Relaxed structures from a DFT study of an interstitial O at the 180° domain wall on (010) in polar orthorhombic (Pca21) HfO2

They can include metastable forms and reference structures, such as a clean host or a free molecule. Learned potentials proposed many of the starting structures, and made any amorphous part.

The defect with the wall at one place (Hf72O145, charge -2), relaxed in r2SCAN+rVV10:
217
Lattice="5.0433 5.2312 0 -5.0433 5.2312 0 -0.0006 0.0002 45.3435" pbc="T T T"
O -1.325 1.565 0.025
O 1.205 3.766 0.039
O -3.839 6.298 0.004
O 1.204 6.298 0.004
O -1.325 6.797 0.024
O 1.205 8.997 0.039
Hf 0.033 2.513 1.239
Hf -2.507 5.313 1.229
Hf 2.536 5.313 1.229
Hf 0.033 7.744 1.239
O -0.77 5.931 2.244
O 4.273 5.931 2.244
O 1.746 1.863 2.255
O 1.745 7.094 2.255
O -0.852 3.355 2.833
O -3.369 4.441 2.833
O 1.674 4.441 2.833
O -0.852 8.586 2.833
Hf -2.569 2.739 3.909
Hf 2.474 2.739 3.909
Hf -0.049 5.057 3.901
Hf -0.049 10.288 3.901
O -1.28 1.393 4.876
O -3.801 6.393 4.877
O 1.242 6.393 4.877
O -1.28 6.624 4.876
O 1.222 3.791 5.246
O -1.297 3.995 5.244
O 3.746 3.995 5.244
O 1.222 9.022 5.246
Hf -0.024 2.416 6.258
Hf -2.547 5.36 6.261
Hf 2.496 5.36 6.261
Hf -0.024 7.647 6.258
O 1.8 1.89 7.218
O -0.72 5.882 7.218
O 4.324 5.881 7.217
O 1.8 7.121 7.219
O -0.743 3.277 7.921
O -3.262 4.488 7.922
O 1.782 4.488 7.922
O -0.743 8.509 7.921
Hf -2.556 2.736 8.948
Hf 2.488 2.736 8.948
Hf -0.035 5.022 8.946
Hf -0.035 10.253 8.945
O -1.274 1.353 9.875
O -3.794 6.398 9.876
O 1.248 6.397 9.877
O -1.274 6.585 9.878
O 1.218 3.788 10.275
O -1.302 3.962 10.276
O 3.741 3.961 10.276
O 1.218 9.019 10.274
Hf -0.024 2.391 11.287
Hf -2.548 5.35 11.29
Hf 2.497 5.349 11.291
Hf -0.024 7.625 11.289
O 1.809 1.879 12.226
O -0.712 5.859 12.226
O 4.337 5.854 12.218
O 1.812 7.11 12.223
O -0.741 3.256 12.938
O -3.256 4.472 12.938
O 1.787 4.468 12.938
O -0.736 8.486 12.943
Hf -2.561 2.719 13.982
Hf 2.486 2.718 13.985
Hf -0.037 4.997 13.973
Hf -0.036 10.238 13.98
O -1.267 1.336 14.874
O -3.788 6.384 14.886
O 1.242 6.379 14.868
O -1.27 6.561 14.906
O 1.206 3.771 15.288
O -1.312 3.947 15.295
O 3.734 3.938 15.294
O 1.206 9.016 15.284
Hf -0.041 2.381 16.327
Hf -2.545 5.341 16.322
Hf 2.497 5.337 16.322
Hf -0.015 7.6 16.315
O 1.862 7.146 17.147
O 1.794 1.868 17.231
O 4.337 5.841 17.233
O -0.734 5.867 17.305
O -0.736 3.277 17.962
O -3.297 4.48 17.955
O 1.799 4.469 17.954
O -0.73 8.468 17.963
Hf 2.505 2.672 18.979
Hf -2.584 2.763 18.959
Hf -0.081 10.203 19.024
Hf -0.031 5 19.095
O 1.261 6.495 19.679
O -3.822 6.346 19.937
O 3.732 6.53 19.869
O -1.317 6.551 20.031
O 1.193 3.643 20.206
O -1.392 3.933 20.325
O 3.688 3.916 20.32
O 1.156 9.004 20.334
Hf -0.133 2.362 21.267
Hf 2.402 5.322 21.259
Hf -2.602 5.379 21.381
Hf 0.046 7.522 21.38
O 0.353 5.441 21.622
O 1.944 7.177 22.223
O 4.199 5.882 22.291
O 1.487 1.8 22.387
O -0.756 3.272 22.946
O -1.376 6.179 22.935
O 2.061 4.334 22.977
O -3.314 4.431 22.967
O -0.543 8.48 23.045
Hf 0.181 4.984 23.681
Hf -2.348 7.797 23.916
Hf 0.061 10.367 23.904
Hf -2.519 2.728 23.988
O 1.165 6.369 24.982
O -1.246 4.234 25.128
O 1.29 3.676 25.176
O 3.782 4.222 25.193
O -3.885 6.368 25.183
O -1.381 1.532 25.276
O 1.28 8.95 25.273
O -1.448 6.836 25.576
Hf -0.104 2.788 26.333
Hf 2.372 5.218 26.288
Hf -2.576 5.218 26.356
Hf -0.152 8.089 26.441
O -1.803 3.452 27.446
O 0.659 4.627 27.392
O 3.214 3.512 27.522
O -4.337 4.616 27.473
O 0.689 1.991 28.049
O 3.195 6.074 28.02
O 0.697 7.19 28.05
O -1.867 6.036 28.132
Hf -0.106 0.25 29.022
Hf -0.083 5.455 29.028
Hf 2.451 7.786 29.021
Hf 2.441 2.539 29.053
O 1.187 3.903 30.081
O -1.324 4.11 30.096
O 3.719 4.123 30.113
O 1.194 9.127 30.089
O 1.132 1.284 30.464
O -1.388 1.508 30.452
O 1.141 6.511 30.453
O -1.376 6.73 30.488
Hf -0.091 2.854 31.394
Hf -2.614 5.151 31.386
Hf 2.428 5.157 31.392
Hf -0.082 8.089 31.394
O -1.9 3.396 32.437
O 3.141 3.399 32.442
O -4.415 4.602 32.441
O 0.622 4.601 32.434
O 0.597 2.002 33.142
O -1.925 5.987 33.143
O 3.127 5.995 33.135
O 0.602 7.229 33.139
Hf -0.094 0.238 34.083
Hf -0.098 5.469 34.08
Hf -2.615 7.747 34.078
Hf 2.429 7.749 34.079
O 1.182 3.9 35.097
O -1.338 4.077 35.099
O 3.706 4.079 35.099
O 1.182 9.13 35.099
O 1.152 1.276 35.495
O -1.371 1.468 35.493
O 1.153 6.507 35.492
O -1.369 6.699 35.494
Hf -0.085 2.841 36.426
Hf -2.608 5.128 36.424
Hf 2.434 5.129 36.423
Hf -0.086 8.072 36.426
O -1.9 3.376 37.451
O 3.142 3.376 37.451
O -4.419 4.585 37.453
O 0.623 4.585 37.452
O 0.6 1.982 38.154
O -1.919 5.975 38.153
O 3.124 5.975 38.153
O 0.601 7.212 38.153
Hf -0.097 0.216 39.113
Hf -0.097 5.447 39.113
Hf -2.617 7.735 39.11
Hf 2.426 7.734 39.11
O 1.177 3.868 40.128
O -1.342 4.073 40.127
O 3.701 4.073 40.127
O 1.178 9.099 40.129
O 1.159 1.239 40.496
O -1.364 1.471 40.495
O 1.159 6.47 40.496
O -1.363 6.702 40.495
Hf -0.072 2.807 41.471
Hf -2.594 5.125 41.462
Hf 2.449 5.125 41.462
Hf -0.072 8.038 41.471
O -1.793 3.423 42.541
O 3.25 3.423 42.541
O -4.31 4.508 42.54
O 0.733 4.507 42.54
O 0.649 1.933 43.128
O -1.866 6.001 43.117
O 3.177 6.001 43.117
O 0.649 7.164 43.128
Hf 2.386 2.55 44.142
Hf -0.154 5.35 44.133
Hf 4.889 5.35 44.133
Hf 2.386 7.781 44.142
O -1.325 4.098 45.335
O 3.719 4.098 45.335

The defect with the wall at one place (Hf72O145, charge -2), relaxed in r2SCAN+rVV10:
217
Lattice="5.0433 5.2312 0 -5.0433 5.2312 0 -0.0006 0.0002 45.3435" pbc="T T T"
O -1.335 1.556 0.006
O 1.218 3.755 0.012
O -1.299 4.087 0.044
O 3.745 4.087 0.044
O -3.861 6.286 0.02
O 1.182 6.286 0.02
O -1.335 6.787 0.006
O 1.218 8.986 0.012
Hf 0.013 2.531 1.217
Hf -2.497 5.333 1.222
Hf 2.546 5.333 1.222
Hf 0.013 7.763 1.217
O 1.752 1.912 2.244
O 1.752 7.143 2.244
O -0.774 5.975 2.251
O 4.269 5.975 2.251
O -0.826 3.392 2.841
O -3.351 4.493 2.84
O 1.693 4.493 2.84
O -0.825 8.623 2.841
Hf -2.557 2.783 3.889
Hf 2.486 2.783 3.889
Hf -0.034 5.102 3.894
Hf -0.034 10.334 3.894
O -1.269 1.444 4.876
O -3.792 6.449 4.875
O 1.252 6.449 4.876
O -1.269 6.675 4.876
O 1.246 3.845 5.246
O -1.277 4.047 5.247
O 3.766 4.047 5.247
O 1.246 9.077 5.246
Hf -0.006 2.477 6.245
Hf -2.527 5.422 6.243
Hf 2.516 5.422 6.243
Hf -0.007 7.708 6.245
O 1.823 1.955 7.215
O -0.7 5.947 7.216
O 4.344 5.947 7.215
O 1.823 7.186 7.216
O -0.707 3.345 7.921
O -3.23 4.561 7.921
O 1.813 4.561 7.921
O -0.707 8.576 7.921
Hf -2.524 2.813 8.929
Hf 2.519 2.812 8.93
Hf -0.001 5.098 8.932
Hf -0.002 10.329 8.931
O -1.244 1.434 9.87
O -3.766 6.481 9.872
O 1.277 6.481 9.873
O -1.243 6.665 9.873
O 1.259 3.872 10.272
O -1.264 4.044 10.272
O 3.779 4.043 10.272
O 1.258 9.103 10.272
Hf 0.012 2.48 11.271
Hf -2.51 5.44 11.269
Hf 2.536 5.439 11.269
Hf 0.013 7.713 11.272
O -0.667 0.717 12.211
O 1.852 1.973 12.218
O -0.673 5.953 12.22
O 1.854 7.204 12.217
O -0.686 3.352 12.934
O -3.205 4.575 12.933
O 1.837 4.571 12.933
O -0.684 8.584 12.937
Hf -2.51 2.823 13.962
Hf 2.537 2.825 13.96
Hf 0.014 5.102 13.956
Hf 0.015 10.341 13.961
O -1.219 1.442 14.865
O -3.741 6.498 14.877
O 1.29 6.488 14.865
O -1.218 6.673 14.893
O 1.266 3.884 15.281
O 3.79 4.046 15.286
O -1.255 4.056 15.29
O 1.262 9.125 15.273
Hf 0.023 2.494 16.305
Hf 2.55 5.448 16.298
Hf -2.492 5.464 16.293
Hf 0.036 7.721 16.296
O 1.917 7.257 17.142
O -0.645 0.724 17.209
O 1.864 1.994 17.226
O -0.673 5.983 17.287
O -3.227 4.596 17.924
O -0.656 3.389 17.958
O 1.865 4.593 17.953
O -0.671 8.581 17.96
Hf -2.504 2.879 18.926
Hf 2.56 2.808 18.989
Hf -0.014 10.334 18.986
Hf 0.027 5.138 19.055
O 1.316 6.62 19.687
O -1.251 1.413 19.835
O -3.761 6.491 19.89
O -1.233 6.694 20.062
O 1.256 3.828 20.231
O 3.777 4.043 20.325
O -1.303 4.079 20.323
O 1.252 9.145 20.267
Hf -0.074 2.478 21.225
Hf 2.478 5.449 21.281
Hf 0.178 7.723 21.316
Hf -2.553 5.51 21.396
O 0.438 5.683 21.766
O 2.148 7.351 22.127
O -0.686 0.729 22.228
O 1.645 2.023 22.244
O -3.417 4.476 22.865
O -0.655 3.364 22.954
O 2.226 4.524 23.059
O -1.482 6.073 23.107
O -0.531 8.425 23.076
Hf 0.211 5.065 23.711
Hf -2.435 2.883 23.929
Hf -2.347 7.836 23.906
Hf -0.035 10.341 23.915
O 1.173 6.491 24.948
O -3.833 6.399 24.986
O -1.329 1.55 25.126
O 1.306 3.759 25.147
O 1.326 9.063 25.227
O -1.187 4.239 25.268
O 3.871 4.224 25.402
O -1.473 6.94 25.606
Hf 0.065 2.624 26.275
Hf -2.585 5.334 26.337
Hf 2.379 5.333 26.261
Hf 0.075 7.925 26.382
O 1.135 1.437 27.613
O 1.412 4.048 27.612
O 1.152 6.643 27.603
O -3.649 4.069 27.688
O -1.064 3.319 27.808
O 3.576 5.979 27.81
O -1.515 5.93 28.014
O -1.006 8.53 27.973
Hf 0.054 4.999 28.854
Hf -2.542 7.624 28.922
Hf 2.5 7.679 28.901
Hf 0.001 10.275 28.866
O 1.245 3.573 30.132
O -1.27 4.11 30.183
O 3.774 4.158 30.243
O 1.014 6.223 30.238
O 1.252 8.807 30.155
O -4.026 6.222 30.261
O 3.5 6.728 30.427
O -1.572 6.742 30.524
Hf -0.146 2.675 31.378
Hf -2.648 5.063 31.378
Hf 2.375 5.08 31.388
Hf -0.152 7.93 31.39
O 0.646 4.44 32.444
O -1.847 3.329 32.486
O 3.192 3.35 32.517
O 0.668 9.673 32.464
O 0.662 1.832 33.066
O -1.888 5.902 33.116
O 3.171 5.923 33.09
O 0.666 7.055 33.057
Hf -0.108 5.333 34.046
Hf 4.938 5.335 34.048
Hf -2.624 7.643 34.063
Hf 2.42 7.652 34.057
O 1.172 3.775 35.101
O -1.346 3.989 35.116
O 3.699 3.995 35.124
O 1.173 9.005 35.105
O -3.922 6.385 35.477
O 1.124 6.387 35.468
O -1.391 6.609 35.486
O 3.648 6.613 35.477
Hf -0.102 2.735 36.413
Hf -2.623 5.036 36.416
Hf 2.418 5.039 36.414
Hf -0.102 7.967 36.416
O -1.899 3.291 37.46
O 3.142 3.291 37.462
O 0.621 4.484 37.457
O 0.624 9.714 37.461
O 0.599 1.889 38.149
O -1.925 5.888 38.15
O 3.12 5.89 38.147
O 0.6 7.118 38.148
Hf -0.105 0.13 39.098
Hf -0.105 5.361 39.098
Hf -2.628 7.651 39.101
Hf 2.416 7.651 39.1
O 1.177 3.789 40.132
O -1.346 3.998 40.134
O 3.697 3.999 40.134
O 1.177 9.02 40.133
O -3.899 6.388 40.496
O 1.144 6.388 40.495
O -1.376 6.63 40.496
O 3.667 6.63 40.496
Hf -0.078 2.736 41.453
Hf -2.599 5.058 41.459
Hf 2.444 5.058 41.459
Hf -0.078 7.967 41.453
O -1.779 3.365 42.55
O 0.739 4.428 42.551
O -1.779 8.597 42.55
O 0.74 9.659 42.552
O 0.649 1.858 43.116
O -1.876 5.934 43.124
O 3.167 5.934 43.124
O 0.649 7.089 43.116
Hf 2.361 2.508 44.12
Hf -0.147 5.308 44.127
Hf 4.896 5.308 44.128
Hf 2.36 7.739 44.12
